Relaxed structures: Fd-3m Si(100) on R-3m KHoS2(10-11)

8 cells of Si(100) on 4 of KHoS2(10-11), with [01-1] along [01-1-1]; the film is strained by +1.3% and −1.4% in the plane and +0.1% along its normal. The learned potential PET-MAD placed the film on the substrate, for up to three pairs of terminations. DFT then relaxed up to 6 Å on each side of the interface, with the rest of the substrate held and the rest of the film rigid, and the same atoms of each slab alone.

The interface (H16Ho24K24S48Si136), relaxed in r2SCAN+rVV10:
248
Lattice="-1.9998 7.3631 0 -13.9984 -7.3631 0 0 0 60.48" pbc="T T F"
K -12.023 -3.036 7.871
K -6.024 4.327 7.871
S -13.967 -0.85 8.709
S -5.968 -0.85 8.709
S -10.029 -0.916 8.757
S -2.03 -0.916 8.757
Ho -14.013 -6.932 9.79
Ho -8.014 0.431 9.79
Ho -11.985 0.502 9.836
Ho -3.986 0.502 9.836
S -12.018 -5.065 10.514
S -6.018 2.298 10.514
S -9.98 2.238 10.574
S -1.981 2.238 10.574
K -14.038 -2.789 11.273
K -9.958 -2.806 11.295
K -6.039 -2.789 11.273
K -3.959 4.557 11.295
S -12.009 -0.48 12.288
S -7.988 -0.479 12.278
S -4.01 -0.48 12.288
S -1.989 6.884 12.278
Ho -12.001 -6.107 13.11
Ho -9.995 1.238 13.118
Ho -1.996 1.238 13.118
Ho -6.001 1.256 13.11
S -13.998 -4.488 14.044
S -9.999 -4.488 14.044
S -7.999 2.875 14.044
S -4 2.875 14.044
K -11.999 -2.172 14.846
K -7.999 -2.172 14.846
K -5.999 5.19 14.846
K -2 5.191 14.846
S -13.998 0.143 15.647
S -9.999 0.143 15.647
S -5.999 0.143 15.647
S -2 0.143 15.647
Ho -13.998 -5.582 16.556
Ho -11.999 1.781 16.556
Ho -7.999 1.781 16.556
Ho -4 1.781 16.556
S -11.999 -3.945 17.465
S -7.999 -3.945 17.465
S -5.999 3.418 17.465
S -2 3.419 17.465
K -13.998 -1.629 18.267
K -9.999 -1.629 18.267
K -5.999 -1.629 18.267
K -4 5.734 18.267
S -13.998 -6.677 19.068
S -11.999 0.686 19.068
S -7.999 0.686 19.068
S -4 0.686 19.068
Ho -11.999 -5.039 19.977
Ho -9.999 2.324 19.977
Ho -5.999 2.324 19.977
Ho -2 2.324 19.977
S -13.998 -3.401 20.886
S -9.999 -3.401 20.886
S -7.999 3.962 20.886
S -4 3.962 20.886
K -11.999 -1.086 21.687
K -7.999 -1.086 21.687
K -4 -1.086 21.687
K -2 6.277 21.687
S -11.999 -6.134 22.489
S -9.999 1.229 22.489
S -5.999 1.229 22.489
S -2 1.229 22.489
Ho -14.007 -4.51 23.39
Ho -9.972 -4.541 23.392
Ho -7.995 2.879 23.4
Ho -4.022 2.902 23.391
S -2.022 4.54 24.279
S -8.005 -2.954 24.379
S -6.019 4.538 24.354
S -11.97 -2.956 24.462
K -2.064 -0.464 25.028
K -6.016 -0.504 25.055
K -14.11 -0.625 25.314
K -9.812 -0.646 25.326
S -14.136 -5.639 25.842
S -11.935 1.553 25.835
S -7.861 1.781 25.839
S -4.061 1.907 25.937
Ho -11.993 -4.364 26.728
Ho -2.034 3.474 26.775
Ho -9.915 3.096 26.852
Ho -6.038 3.49 26.899
S -6.125 -2.186 27.569
S -13.79 -2.735 27.721
S -3.986 5.543 27.672
S -9.918 -2.706 27.81
K -11.971 -0.406 28.363
K -4.274 0.21 28.42
Si -14.95 0.125 29.323
Si -9.674 1.457 29.41
Si -7.25 2.051 29.435
Si -2.441 3.008 29.617
Si -3.22 6.563 29.578
Si -6.599 -1.888 29.713
Si -14.155 -3.527 29.787
Si -8.984 -2.392 29.793
Si -12.908 -5.334 30.763
Si -9.92 -0.501 30.848
Si -6.417 0.269 30.806
Si -2.362 0.996 30.834
Si -8.883 -4.443 30.907
Si -13.992 -1.454 30.907
Si -7.372 3.852 30.935
Si -3.372 4.698 30.976
Si -10.929 -4.861 32.082
Si -11.923 -1.092 32.098
Si -4.393 0.635 32.09
Si -5.405 4.369 32.163
Si -8.136 -0.217 32.33
Si -0.631 1.576 32.303
Si -9.155 3.453 32.388
Si -1.653 5.296 32.425
Si -11.401 -2.982 33.498
Si -4.897 2.497 33.533
Si -3.903 -1.159 33.564
Si -12.42 0.706 33.555
Si -7.657 -2.059 33.679
Si -8.648 1.606 33.682
Si -1.146 3.41 33.667
Si -2.153 7.147 33.697
Si -13.277 -3.456 34.967
Si -9.528 -2.536 34.967
Si -5.778 -1.616 34.967
Si -2.029 -0.695 34.967
Si -14.277 0.225 34.967
Si -10.528 1.145 34.967
Si -6.778 2.066 34.967
Si -3.028 2.986 34.967
Si -12.777 -5.297 36.335
Si -9.028 -4.377 36.335
Si -13.777 -1.616 36.335
Si -10.027 -0.696 36.335
Si -6.278 0.225 36.335
Si -2.528 1.145 36.335
Si -7.278 3.906 36.335
Si -3.528 4.827 36.335
Si -10.902 -4.837 37.686
Si -11.902 -1.155 37.686
Si -8.153 -0.235 37.686
Si -4.403 0.685 37.686
Si -0.654 1.606 37.686
Si -9.153 3.446 37.686
Si -5.403 4.367 37.686
Si -1.654 5.287 37.686
Si -11.402 -2.997 39.054
Si -7.653 -2.076 39.054
Si -3.903 -1.156 39.054
Si -12.402 0.685 39.054
Si -8.653 1.605 39.054
Si -4.903 2.526 39.054
Si -1.153 3.446 39.054
Si -2.153 7.128 39.054
Si -13.277 -3.456 40.405
Si -9.528 -2.536 40.405
Si -5.778 -1.616 40.405
Si -2.029 -0.695 40.405
Si -14.277 0.225 40.405
Si -10.528 1.145 40.405
Si -6.778 2.066 40.405
Si -3.028 2.986 40.405
Si -12.777 -5.297 41.773
Si -9.028 -4.377 41.773
Si -13.777 -1.616 41.773
Si -10.027 -0.696 41.773
Si -6.278 0.225 41.773
Si -2.528 1.145 41.773
Si -7.278 3.906 41.773
Si -3.528 4.827 41.773
Si -10.902 -4.837 43.124
Si -11.902 -1.155 43.124
Si -8.153 -0.235 43.124
Si -4.403 0.685 43.124
Si -0.654 1.606 43.124
Si -9.153 3.446 43.124
Si -5.403 4.367 43.124
Si -1.654 5.287 43.124
Si -11.402 -2.997 44.492
Si -7.653 -2.076 44.492
Si -3.903 -1.156 44.492
Si -12.402 0.685 44.492
Si -8.653 1.605 44.492
Si -4.903 2.526 44.492
Si -1.153 3.446 44.492
Si -2.153 7.128 44.492
Si -13.277 -3.456 45.843
Si -9.528 -2.536 45.843
Si -5.778 -1.616 45.843
Si -2.029 -0.695 45.843
Si -14.277 0.225 45.843
Si -10.528 1.145 45.843
Si -6.778 2.066 45.843
Si -3.028 2.986 45.843
Si -12.776 -5.296 47.207
Si -9.026 -4.376 47.207
Si -13.776 -1.614 47.207
Si -10.026 -0.694 47.207
Si -6.277 0.226 47.207
Si -2.527 1.147 47.207
Si -7.277 3.908 47.207
Si -3.527 4.828 47.207
Si -10.895 -4.86 48.556
Si -11.895 -1.179 48.556
Si -8.146 -0.258 48.556
Si -4.396 0.662 48.556
Si -0.646 1.583 48.556
Si -9.145 3.423 48.556
Si -5.396 4.344 48.556
Si -1.646 5.264 48.556
Si -11.394 -3.022 49.921
Si -7.645 -2.101 49.921
Si -3.895 -1.181 49.921
Si -12.394 0.66 49.921
Si -8.645 1.58 49.921
Si -4.895 2.501 49.921
Si -1.145 3.421 49.921
Si -2.145 7.103 49.921
Si -13.346 -3.166 51.206
Si -9.596 -2.245 51.206
Si -5.847 -1.325 51.206
Si -2.097 -0.405 51.206
Si -14.346 0.516 51.206
Si -10.596 1.436 51.206
Si -6.847 2.357 51.206
Si -3.097 3.277 51.206
H -12.695 -5.419 51.418
H -8.945 -4.499 51.418
H -13.695 -1.738 51.418
H -9.945 -0.817 51.418
H -6.195 0.103 51.418
H -2.446 1.023 51.418
H -7.195 3.785 51.418
H -3.446 4.705 51.418
H -13.225 -3.699 52.586
H -9.476 -2.779 52.586
H -5.726 -1.858 52.586
H -1.976 -0.938 52.586
H -14.225 -0.017 52.586
H -10.476 0.903 52.586
H -6.726 1.823 52.586
H -2.976 2.744 52.586

The strained slab of Fd-3m Si(100) alone (H16Si136), relaxed in r2SCAN+rVV10:
152
Lattice="-1.9998 7.3631 0 -13.9984 -7.3631 0 0 0 38.4" pbc="T T F"
Si -8.905 -2.379 7.584
Si -14.906 0.063 7.579
Si -7.404 1.911 7.57
Si -2.405 3.139 7.561
Si -14.226 -3.703 8.303
Si -6.727 -1.859 8.32
Si -1.087 -0.458 8.317
Si -9.583 1.386 8.312
Si -12.837 -5.42 9.032
Si -8.978 -4.259 9.034
Si -2.473 1.271 9.033
Si -7.336 3.782 9.038
Si -13.896 -1.533 9.055
Si -9.921 -0.787 9.057
Si -6.403 0.319 9.06
Si -3.404 4.726 9.056
Si -10.907 -4.841 10.32
Si -11.908 -1.159 10.326
Si -4.406 0.698 10.322
Si -5.397 4.353 10.322
Si -0.654 1.604 10.544
Si -9.161 3.445 10.541
Si -8.163 -0.24 10.558
Si -1.651 5.284 10.561
Si -11.412 -3.001 11.749
Si -3.905 -1.158 11.735
Si -12.396 0.685 11.749
Si -4.904 2.525 11.762
Si -7.665 -2.082 11.894
Si -8.647 1.609 11.888
Si -1.165 3.438 11.893
Si -2.146 7.13 11.89
Si -13.279 -3.457 13.177
Si -9.53 -2.537 13.177
Si -5.78 -1.616 13.177
Si -2.031 -0.696 13.177
Si -14.279 0.224 13.177
Si -10.53 1.145 13.177
Si -6.78 2.065 13.177
Si -3.031 2.986 13.177
Si -12.779 -5.298 14.545
Si -9.03 -4.378 14.545
Si -13.779 -1.617 14.545
Si -10.03 -0.696 14.545
Si -6.28 0.224 14.545
Si -2.53 1.145 14.545
Si -7.28 3.906 14.545
Si -3.53 4.826 14.545
Si -10.905 -4.838 15.896
Si -11.905 -1.156 15.896
Si -8.155 -0.236 15.896
Si -4.405 0.685 15.896
Si -0.656 1.605 15.896
Si -9.155 3.446 15.896
Si -5.405 4.366 15.896
Si -1.656 5.287 15.896
Si -11.404 -2.997 17.264
Si -7.655 -2.077 17.264
Si -3.905 -1.156 17.264
Si -12.404 0.684 17.264
Si -8.655 1.605 17.264
Si -4.905 2.525 17.264
Si -1.156 3.446 17.264
Si -2.155 7.127 17.264
Si -13.279 -3.457 18.615
Si -9.53 -2.537 18.615
Si -5.78 -1.616 18.615
Si -2.031 -0.696 18.615
Si -14.279 0.224 18.615
Si -10.53 1.145 18.615
Si -6.78 2.065 18.615
Si -3.031 2.986 18.615
Si -12.779 -5.298 19.983
Si -9.03 -4.378 19.983
Si -13.779 -1.617 19.983
Si -10.03 -0.696 19.983
Si -6.28 0.224 19.983
Si -2.53 1.145 19.983
Si -7.28 3.906 19.983
Si -3.53 4.826 19.983
Si -10.905 -4.838 21.334
Si -11.905 -1.156 21.334
Si -8.155 -0.236 21.334
Si -4.405 0.685 21.334
Si -0.656 1.605 21.334
Si -9.155 3.446 21.334
Si -5.405 4.366 21.334
Si -1.656 5.287 21.334
Si -11.404 -2.997 22.702
Si -7.655 -2.077 22.702
Si -3.905 -1.156 22.702
Si -12.404 0.684 22.702
Si -8.655 1.605 22.702
Si -4.905 2.525 22.702
Si -1.156 3.446 22.702
Si -2.155 7.127 22.702
Si -13.279 -3.457 24.053
Si -9.53 -2.537 24.053
Si -5.78 -1.616 24.053
Si -2.031 -0.696 24.053
Si -14.279 0.224 24.053
Si -10.53 1.145 24.053
Si -6.78 2.065 24.053
Si -3.031 2.986 24.053
Si -12.778 -5.296 25.417
Si -9.028 -4.376 25.417
Si -13.778 -1.615 25.417
Si -10.028 -0.695 25.417
Si -6.279 0.226 25.417
Si -2.529 1.146 25.417
Si -7.279 3.907 25.417
Si -3.529 4.828 25.417
Si -10.897 -4.861 26.767
Si -11.897 -1.179 26.767
Si -8.148 -0.259 26.767
Si -4.398 0.661 26.767
Si -0.648 1.582 26.767
Si -9.148 3.423 26.767
Si -5.398 4.343 26.767
Si -1.648 5.263 26.767
Si -11.396 -3.022 28.132
Si -7.647 -2.102 28.132
Si -3.897 -1.182 28.132
Si -12.396 0.659 28.132
Si -8.647 1.58 28.132
Si -4.897 2.5 28.132
Si -1.147 3.42 28.132
Si -2.147 7.102 28.132
Si -13.348 -3.166 29.416
Si -9.598 -2.246 29.416
Si -5.849 -1.325 29.416
Si -2.099 -0.405 29.416
Si -14.348 0.515 29.416
Si -10.598 1.436 29.416
Si -6.849 2.356 29.416
Si -3.099 3.276 29.416
H -12.697 -5.42 29.628
H -8.947 -4.499 29.628
H -13.697 -1.738 29.628
H -9.947 -0.818 29.628
H -6.197 0.102 29.628
H -2.448 1.023 29.628
H -7.197 3.784 29.628
H -3.448 4.704 29.628
H -13.227 -3.699 30.796
H -9.478 -2.779 30.796
H -5.728 -1.859 30.796
H -1.979 -0.938 30.796
H -14.227 -0.018 30.796
H -10.478 0.902 30.796
H -6.728 1.823 30.796
H -2.978 2.743 30.796
